Relaxed structures from a DFT study of a neutral As atom on Si's site in H-covered 4H-SiC(000-1)

They can include metastable forms, forms that only their symmetry keeps from distorting, and reference structures, such as a clean host or a free molecule. Many lattices were held, and may come from another functional. Learned potentials proposed many of the starting structures, and made any amorphous part.

A slab (1 As, 60 C, 24 H and 59 Si atoms, net moment 1 μB), relaxed in r2SCAN+rVV10 with the first 36 atoms held:
144
Lattice="10.6518 0 0 -5.3259 9.2247 0 0 0 25" pbc="T T F"
H 1.775 0 6
H 7.101 0 6
H -0.888 1.538 6
H 4.438 1.538 6
H 1.775 3.075 6
H 7.101 3.075 6
H -0.888 4.612 6
H 4.438 4.612 6
H -3.551 6.15 6
H 1.775 6.15 6
H -0.888 7.687 6
H 4.438 7.687 6
Si 1.775 0 7.49
Si 7.101 0 7.49
Si -0.888 1.538 7.49
Si 4.438 1.538 7.49
Si 1.775 3.075 7.49
Si 7.101 3.075 7.49
Si -0.888 4.612 7.49
Si 4.438 4.612 7.49
Si -3.551 6.15 7.49
Si 1.775 6.15 7.49
Si -0.888 7.687 7.49
Si 4.438 7.687 7.49
C 3.551 0 8.117
C 8.877 0 8.117
C 0.888 1.538 8.117
C 6.213 1.538 8.117
C -1.775 3.075 8.117
C 3.551 3.075 8.117
C 0.888 4.612 8.117
C 6.213 4.612 8.117
C -1.775 6.15 8.117
C 3.551 6.15 8.117
C -4.438 7.687 8.117
C 0.888 7.687 8.117
Si 3.551 0.001 10
Si 8.877 0.001 10
Si 0.888 1.539 10
Si 6.214 1.539 10
Si -1.774 3.076 10
Si 3.551 3.076 10
Si 0.888 4.614 10
Si 6.215 4.614 10
Si -1.774 6.151 10.001
Si 3.552 6.151 10
Si -4.438 7.689 10
Si 0.889 7.688 10
C 0.001 0.002 10.629
C 5.327 0.002 10.629
C 2.664 1.539 10.629
C 7.99 1.539 10.63
C 0.001 3.077 10.629
C 5.327 3.077 10.63
C -2.662 4.614 10.629
C 2.664 4.614 10.629
C 0.001 6.152 10.629
C 5.327 6.152 10.629
C -2.662 7.689 10.63
C 2.664 7.689 10.629
Si 2.659 1.534 12.516
Si 7.99 1.533 12.518
Si -0.003 3.072 12.517
Si 5.324 3.072 12.517
Si 2.659 4.611 12.517
Si 7.988 4.609 12.516
Si -0.003 6.145 12.518
Si 5.323 6.147 12.517
Si -2.667 7.68 12.519
Si 2.662 7.684 12.517
Si -0.001 9.22 12.516
Si 5.323 9.22 12.517
C 0.884 1.532 13.153
C 6.209 1.532 13.152
C 3.548 3.068 13.152
C 8.873 3.07 13.153
C 0.885 4.607 13.153
C 6.211 4.607 13.153
C -1.778 6.144 13.153
C 3.548 6.144 13.153
C 0.884 7.682 13.153
C 6.21 7.682 13.153
C -1.778 9.22 13.153
C 3.547 9.219 13.153
Si 0.879 1.529 15.026
Si 6.238 1.53 15.017
Si 3.532 3.092 15.017
Si 8.876 3.066 15.027
Si 0.881 4.609 15.026
Si 6.21 4.607 15.025
Si -1.782 6.138 15.026
Si 3.543 6.145 15.027
Si 0.884 7.676 15.025
Si 6.207 7.676 15.026
Si -1.795 9.19 15.017
Si 3.551 9.217 15.026
C 4.433 1.528 15.637
C 9.759 1.528 15.671
C 1.768 3.065 15.672
C 7.097 3.067 15.672
C -0.893 4.603 15.671
C 4.434 4.604 15.672
C 1.77 6.141 15.671
C 7.095 6.14 15.67
C -0.892 7.676 15.672
C 4.433 7.678 15.671
C -3.558 9.216 15.673
C 1.771 9.214 15.672
Si 1.739 3.073 17.547
Si 7.117 3.092 17.547
Si 4.445 4.635 17.547
Si -0.881 7.649 17.547
Si -3.587 9.211 17.548
Si 1.791 9.192 17.547
As 4.433 1.529 17.56
Si 9.757 1.529 17.552
Si -0.892 4.604 17.553
Si 1.772 6.14 17.552
Si 7.097 6.144 17.551
Si 4.433 7.68 17.553
C 0.883 1.53 18.162
C 6.253 1.53 18.18
C 3.524 3.106 18.18
C 8.877 3.066 18.165
C 0.882 4.609 18.165
C 6.209 4.605 18.161
C -1.783 6.139 18.164
C 3.543 6.146 18.164
C 0.883 7.679 18.162
C 6.207 7.675 18.165
C -1.802 9.178 18.18
C 3.55 9.218 18.165
H 0.877 1.53 19.264
H 6.209 1.53 19.279
H 3.546 3.068 19.279
H 8.877 3.07 19.267
H 0.878 4.608 19.267
H 6.212 4.61 19.264
H -1.78 6.136 19.267
H 3.546 6.147 19.267
H 0.886 7.674 19.264
H 6.204 7.676 19.267
H -1.78 9.216 19.28
H 3.551 9.215 19.267

A slab (1 As, 60 C, 24 H and 59 Si atoms, net moment 1 μB), relaxed in r2SCAN+rVV10 with the first 36 atoms held:
144
Lattice="10.6518 0 0 -5.3259 9.2247 0 0 0 25" pbc="T T F"
H 1.775 0 6
H 7.101 0 6
H -0.888 1.538 6
H 4.438 1.538 6
H 1.775 3.075 6
H 7.101 3.075 6
H -0.888 4.612 6
H 4.438 4.612 6
H -3.551 6.15 6
H 1.775 6.15 6
H -0.888 7.687 6
H 4.438 7.687 6
Si 1.775 0 7.49
Si 7.101 0 7.49
Si -0.888 1.538 7.49
Si 4.438 1.538 7.49
Si 1.775 3.075 7.49
Si 7.101 3.075 7.49
Si -0.888 4.612 7.49
Si 4.438 4.612 7.49
Si -3.551 6.15 7.49
Si 1.775 6.15 7.49
Si -0.888 7.687 7.49
Si 4.438 7.687 7.49
C 3.551 0 8.117
C 8.877 0 8.117
C 0.888 1.538 8.117
C 6.213 1.538 8.117
C -1.775 3.075 8.117
C 3.551 3.075 8.117
C 0.888 4.612 8.117
C 6.213 4.612 8.117
C -1.775 6.15 8.117
C 3.551 6.15 8.117
C -4.438 7.687 8.117
C 0.888 7.687 8.117
Si 8.877 0.001 10.001
Si 0.885 1.539 10
Si 6.216 1.536 10
Si -1.775 3.076 10.001
Si 3.551 3.076 9.999
Si 0.885 4.614 10
Si 6.216 4.617 10
Si -1.775 6.151 10.001
Si 3.553 6.154 10
Si -4.437 7.689 10.001
Si 0.889 7.688 10.001
Si -1.773 9.224 10
C 0.001 0.002 10.63
C 5.327 0.002 10.63
C 2.664 1.539 10.627
C 7.99 1.539 10.63
C 0.001 3.077 10.63
C 5.327 3.077 10.627
C -2.662 4.614 10.629
C 2.664 4.614 10.626
C 0.001 6.152 10.63
C 5.327 6.152 10.63
C -2.662 7.689 10.63
C 2.664 7.689 10.63
Si 2.647 1.51 12.509
Si 7.99 1.532 12.52
Si -0.005 3.07 12.52
Si 5.35 3.071 12.508
Si -2.661 4.609 12.519
Si 2.647 4.631 12.507
Si -0.005 6.149 12.52
Si 5.324 6.148 12.52
Si -2.668 7.678 12.52
Si 2.658 7.688 12.52
Si -0.002 9.218 12.519
Si 5.32 9.217 12.52
C 3.547 3.069 13.112
C 0.882 1.53 13.154
C 6.21 1.53 13.154
C 8.873 3.069 13.155
C 0.883 4.606 13.154
C 6.211 4.607 13.153
C -1.779 6.143 13.156
C 3.547 6.145 13.154
C 0.883 7.682 13.155
C 6.209 7.681 13.155
C -1.779 9.217 13.154
C 3.547 9.219 13.156
Si 0.865 1.506 15.027
Si 6.235 1.525 15.027
As 3.546 3.067 15.031
Si 8.874 3.067 15.032
Si 0.865 4.626 15.026
Si 6.237 4.61 15.025
Si -1.78 6.141 15.034
Si 3.536 6.169 15.026
Si 0.881 7.681 15.032
Si 6.207 7.676 15.033
Si -1.791 9.19 15.027
Si 3.545 9.217 15.034
C 4.45 1.492 15.685
C 9.755 1.529 15.675
C 1.729 3.063 15.685
C 7.095 3.066 15.673
C -0.895 4.602 15.675
C 4.454 4.642 15.683
C 1.77 6.141 15.673
C 7.098 6.143 15.674
C -0.892 7.676 15.675
C 4.434 7.681 15.675
C -3.557 9.214 15.674
C 1.77 9.214 15.675
Si 4.439 1.518 17.587
Si 9.755 1.529 17.562
Si 1.758 3.066 17.587
Si 7.098 3.067 17.561
Si -0.896 4.605 17.562
Si 4.439 4.616 17.585
Si 1.769 6.144 17.561
Si 7.099 6.144 17.561
Si -0.892 7.676 17.562
Si 4.434 7.683 17.561
Si -3.557 9.214 17.562
Si 1.772 9.214 17.562
C 3.546 3.068 18.145
C 0.88 1.526 18.167
C 6.213 1.529 18.166
C 8.871 3.067 18.162
C 0.88 4.608 18.167
C 6.213 4.605 18.166
C -1.78 6.142 18.163
C 3.544 6.147 18.167
C 0.882 7.679 18.162
C 6.208 7.679 18.162
C -1.782 9.212 18.168
C 3.545 9.217 18.163
H 3.547 3.069 19.249
H 0.873 1.517 19.27
H 6.222 1.527 19.269
H 8.87 3.067 19.265
H 0.874 4.614 19.27
H 6.223 4.607 19.269
H -1.781 6.142 19.266
H 3.541 6.155 19.27
H 0.883 7.679 19.265
H 6.208 7.678 19.265
H -1.786 9.202 19.271
H 3.546 9.216 19.266

A slab (1 As, 60 C, 24 H and 59 Si atoms, net moment 1 μB), relaxed in r2SCAN+rVV10 with the first 36 atoms held:
144
Lattice="10.6518 0 0 -5.3259 9.2247 0 0 0 25" pbc="T T F"
H 1.775 0 6
H 7.101 0 6
H -0.888 1.538 6
H 4.438 1.538 6
H 1.775 3.075 6
H 7.101 3.075 6
H -0.888 4.612 6
H 4.438 4.612 6
H -3.551 6.15 6
H 1.775 6.15 6
H -0.888 7.687 6
H 4.438 7.687 6
Si 1.775 0 7.49
Si 7.101 0 7.49
Si -0.888 1.538 7.49
Si 4.438 1.538 7.49
Si 1.775 3.075 7.49
Si 7.101 3.075 7.49
Si -0.888 4.612 7.49
Si 4.438 4.612 7.49
Si -3.551 6.15 7.49
Si 1.775 6.15 7.49
Si -0.888 7.687 7.49
Si 4.438 7.687 7.49
C 3.551 0 8.117
C 8.877 0 8.117
C 0.888 1.538 8.117
C 6.213 1.538 8.117
C -1.775 3.075 8.117
C 3.551 3.075 8.117
C 0.888 4.612 8.117
C 6.213 4.612 8.117
C -1.775 6.15 8.117
C 3.551 6.15 8.117
C -4.438 7.687 8.117
C 0.888 7.687 8.117
Si 8.873 0.002 10.002
Si 0.864 1.54 9.993
Si 6.218 1.54 10.001
Si 3.566 3.1 9.993
Si 8.873 3.078 10.002
Si 0.888 4.617 10
Si 6.218 4.619 10.002
Si -1.772 6.148 10.002
Si 3.554 6.157 10.002
Si -4.438 7.688 10.001
Si 0.892 7.686 10.002
Si -1.761 9.205 9.993
C 0.001 0.002 10.632
C 5.329 0.003 10.632
C 2.665 1.541 10.595
C 7.991 1.541 10.632
C 0.001 3.079 10.632
C 5.33 3.079 10.632
C -2.661 4.616 10.633
C 2.665 4.617 10.632
C 0.002 6.153 10.632
C 5.328 6.153 10.633
C -2.662 7.689 10.632
C 2.665 7.691 10.633
As 2.661 1.536 12.534
Si 7.988 1.533 12.526
Si -0.02 3.091 12.522
Si 5.352 3.078 12.522
Si 2.652 4.637 12.521
Si 7.987 4.608 12.528
Si -0.004 6.148 12.526
Si 5.323 6.144 12.527
Si -2.676 7.657 12.522
Si 2.66 7.684 12.528
Si 0.024 9.215 12.522
Si 5.306 9.198 12.522
C 0.841 1.528 13.176
C 6.21 1.532 13.159
C 3.571 3.11 13.174
C 8.87 3.068 13.161
C 0.884 4.606 13.158
C 6.213 4.61 13.161
C -1.777 6.141 13.161
C 3.549 6.148 13.161
C 0.884 7.678 13.161
C 6.209 7.68 13.159
C -1.76 9.181 13.175
C 3.543 9.219 13.161
Si 6.212 1.53 15.045
Si 8.87 3.069 15.045
Si 0.881 4.608 15.045
Si 6.211 4.606 15.045
Si -1.781 6.14 15.045
Si 3.545 6.145 15.045
Si 0.885 7.679 15.045
Si 6.206 7.676 15.045
Si 3.544 9.215 15.045
Si 0.876 1.528 15.074
Si 3.55 3.074 15.073
Si -1.778 9.211 15.074
C 4.433 1.529 15.677
C 9.754 1.529 15.679
C 1.77 3.067 15.677
C 7.095 3.067 15.676
C -0.893 4.603 15.676
C 4.435 4.608 15.678
C 1.77 6.141 15.676
C 7.097 6.141 15.677
C -0.891 7.675 15.679
C 4.433 7.679 15.677
C -3.557 9.215 15.679
C 1.769 9.216 15.676
Si 4.435 1.53 17.571
Si 9.757 1.53 17.571
Si 1.77 3.069 17.571
Si 7.096 3.068 17.566
Si -0.893 4.605 17.566
Si 4.435 4.607 17.571
Si 1.771 6.143 17.566
Si 7.097 6.142 17.566
Si -0.891 7.678 17.571
Si 4.433 7.68 17.567
Si -3.556 9.216 17.573
Si 1.771 9.217 17.566
C 0.882 1.531 18.166
C 6.21 1.53 18.164
C 3.546 3.068 18.166
C 8.871 3.069 18.166
C 0.883 4.606 18.165
C 6.21 4.605 18.165
C -1.78 6.142 18.166
C 3.546 6.143 18.166
C 0.884 7.68 18.166
C 6.208 7.679 18.166
C -1.779 9.217 18.167
C 3.545 9.217 18.166
H 0.882 1.532 19.27
H 6.211 1.53 19.267
H 3.547 3.069 19.269
H 8.87 3.07 19.269
H 0.882 4.606 19.268
H 6.211 4.605 19.268
H -1.781 6.141 19.269
H 3.545 6.144 19.269
H 0.886 7.68 19.269
H 6.208 7.677 19.269
H -1.778 9.217 19.27
H 3.544 9.216 19.269
